Relaxed surfaces of Ti4AlBi2 (I4/mcm)

Miller indices refer to the conventional cell with roughly a = 10.5 Å, c = 5.0 Å. A slab's termination, or an adsorbate's site, needn't be the most stable one. Unless it was free, the lattice is the bulk crystal's, which may come from another functional.

A (110) slab with Bi2 beyond the crystal's formula (Al4Bi10Ti16), relaxed in PBEsol:
30
Lattice="4.992 0 0 2.496 7.3878 0 0 0 29.4755" pbc="T T F"
Bi 2.496 1.541 7.437
Bi 2.496 5.847 7.437
Ti 4.992 0.947 8.869
Ti 4.992 6.441 8.869
Bi 4.992 3.694 9.33
Ti 2.496 2.195 10.244
Ti 2.496 5.193 10.244
Al 1.248 0 11.067
Al 3.744 0 11.067
Ti 4.992 2.196 11.903
Ti 4.992 5.191 11.903
Bi 2.496 3.694 12.76
Ti 2.496 0.906 13.237
Ti 2.496 6.482 13.237
Bi 4.992 1.643 14.738
Bi 4.992 5.745 14.738
Ti 2.496 0.906 16.238
Ti 2.496 6.482 16.238
Bi 2.496 3.694 16.716
Ti 4.992 2.196 17.573
Ti 4.992 5.191 17.573
Al 1.248 0 18.409
Al 3.744 0 18.409
Ti 2.496 2.195 19.231
Ti 2.496 5.193 19.231
Bi 4.992 3.694 20.146
Ti 4.992 0.947 20.606
Ti 4.992 6.441 20.606
Bi 2.496 1.541 22.038
Bi 2.496 5.847 22.038

A (110) slab with Bi6 beyond the crystal's formula (Al8Bi22Ti32), relaxed in PBEsol:
62
Lattice="7.798 0 0 -3.1957 9.4587 0 0 0 33.5671" pbc="T T F"
Bi 1.103 8.276 8.682
Bi 1.446 0.487 9.367
Bi 5.517 1.857 9.408
Bi -0.116 5.237 9.408
Bi 3.955 6.607 9.367
Ti 0.086 2.648 10.843
Ti 5.316 4.446 10.843
Ti -1.439 7.437 10.818
Ti 3.644 9.116 10.818
Bi 2.701 3.547 11.32
Bi 1.103 8.276 11.691
Ti 2.054 0.747 12.205
Ti 3.347 6.347 12.205
Ti 4.889 1.699 12.255
Ti 0.512 5.395 12.255
Al 7.385 1.177 13.033
Al -1.198 3.547 13.046
Al -1.984 5.917 13.033
Al -2.796 8.276 13.02
Ti 1.283 3.071 13.888
Ti 4.118 4.023 13.888
Ti -0.405 7.764 14.087
Ti 2.611 8.789 14.087
Bi 3.471 1.161 14.771
Bi 1.93 5.933 14.771
Ti 0.798 0.254 15.237
Ti 6.127 2.056 15.222
Ti -0.726 5.038 15.222
Ti 4.604 6.84 15.237
Bi 0.743 2.883 16.709
Bi 4.658 4.212 16.709
Bi -0.855 7.612 16.858
Bi 3.06 8.941 16.858
Ti 0.872 0.309 18.345
Ti 6.201 2.111 18.33
Ti -0.8 4.983 18.33
Ti 4.529 6.785 18.345
Bi 3.528 1.204 18.796
Bi 1.873 5.89 18.796
Ti 1.193 3.034 19.48
Ti 4.208 4.06 19.48
Ti -0.315 7.8 19.679
Ti 2.52 8.753 19.679
Al -0.386 1.188 20.534
Al -1.198 3.547 20.547
Al 5.787 5.907 20.534
Al -2.796 8.276 20.521
Ti 2.11 0.666 21.312
Ti 3.291 6.428 21.312
Ti 4.945 1.618 21.363
Ti 0.456 5.476 21.363
Bi 2.701 3.547 21.876
Bi 1.103 8.276 22.248
Ti 0.159 2.708 22.749
Ti 5.242 4.387 22.749
Ti -1.512 7.378 22.724
Ti 3.718 9.175 22.724
Bi 1.482 0.508 24.159
Bi 5.553 1.877 24.2
Bi -0.152 5.217 24.2
Bi 3.919 6.586 24.159
Bi 2.701 3.547 24.885

A (110) slab with Bi6 beyond the crystal's formula (Al8Bi22Ti32), relaxed in PBEsol:
62
Lattice="4.992 0 0 0 14.7755 0 0 0 33.5671" pbc="T T F"
Bi 0 11.082 8.658
Bi 2.496 8.972 9.313
Bi 2.496 13.191 9.313
Bi 0 1.441 9.424
Bi 0 5.947 9.424
Ti 2.496 0.892 10.847
Ti 2.496 6.495 10.847
Ti 0 8.444 10.832
Ti 0 13.719 10.832
Bi 2.496 3.694 11.31
Bi 0 11.082 11.693
Ti 0 2.212 12.199
Ti 0 5.176 12.199
Ti 2.496 9.56 12.223
Ti 2.496 12.603 12.223
Al 1.244 0.003 13.04
Al 3.748 0.003 13.04
Al 1.244 7.385 13.04
Al 3.748 7.385 13.04
Ti 2.496 2.193 13.894
Ti 2.496 5.194 13.894
Ti 0 9.501 14.075
Ti 0 12.662 14.075
Bi 0 3.694 14.74
Bi 2.496 11.082 14.764
Ti 0 0.861 15.233
Ti 0 6.527 15.233
Ti 2.496 8.274 15.242
Ti 2.496 13.889 15.242
Bi 2.496 1.64 16.721
Bi 2.496 5.748 16.721
Bi 0 9.028 16.847
Bi 0 13.136 16.847
Ti 0 0.886 18.325
Ti 0 6.501 18.325
Ti 2.496 8.249 18.334
Ti 2.496 13.914 18.334
Bi 0 3.694 18.803
Bi 2.496 11.082 18.827
Ti 2.496 2.113 19.492
Ti 2.496 5.274 19.492
Ti 0 9.581 19.673
Ti 0 12.582 19.673
Al 1.252 7.39 20.527
Al 3.74 7.39 20.527
Al 1.252 14.773 20.527
Al 3.74 14.773 20.527
Ti 0 2.173 21.345
Ti 0 5.215 21.345
Ti 2.496 9.599 21.368
Ti 2.496 12.564 21.368
Bi 2.496 3.694 21.875
Bi 0 11.082 22.257
Ti 2.496 1.057 22.735
Ti 2.496 6.331 22.735
Ti 0 8.28 22.72
Ti 0 13.883 22.72
Bi 2.496 8.829 24.143
Bi 2.496 13.335 24.143
Bi 0 1.584 24.254
Bi 0 5.804 24.254
Bi 2.496 3.694 24.909

A (110) slab with Bi6 beyond the crystal's formula (Al2Bi10Ti8), relaxed in PBEsol:
20
Lattice="4.992 0 0 2.496 7.3878 0 0 0 25.124" pbc="T T F"
Bi 4.992 0.991 7.328
Bi 4.992 6.397 7.328
Bi 2.496 1.97 8.884
Bi 2.496 5.418 8.884
Ti 4.992 0.802 10.349
Ti 4.992 6.586 10.349
Bi 4.992 3.694 10.908
Ti 2.496 2.159 11.696
Ti 2.496 5.228 11.696
Al 1.248 0 12.562
Al 3.744 0 12.562
Ti 4.992 2.159 13.428
Ti 4.992 5.228 13.428
Bi 2.496 3.694 14.216
Ti 2.496 0.802 14.775
Ti 2.496 6.586 14.775
Bi 4.992 1.97 16.24
Bi 4.992 5.418 16.24
Bi 2.496 0.991 17.796
Bi 2.496 6.397 17.796
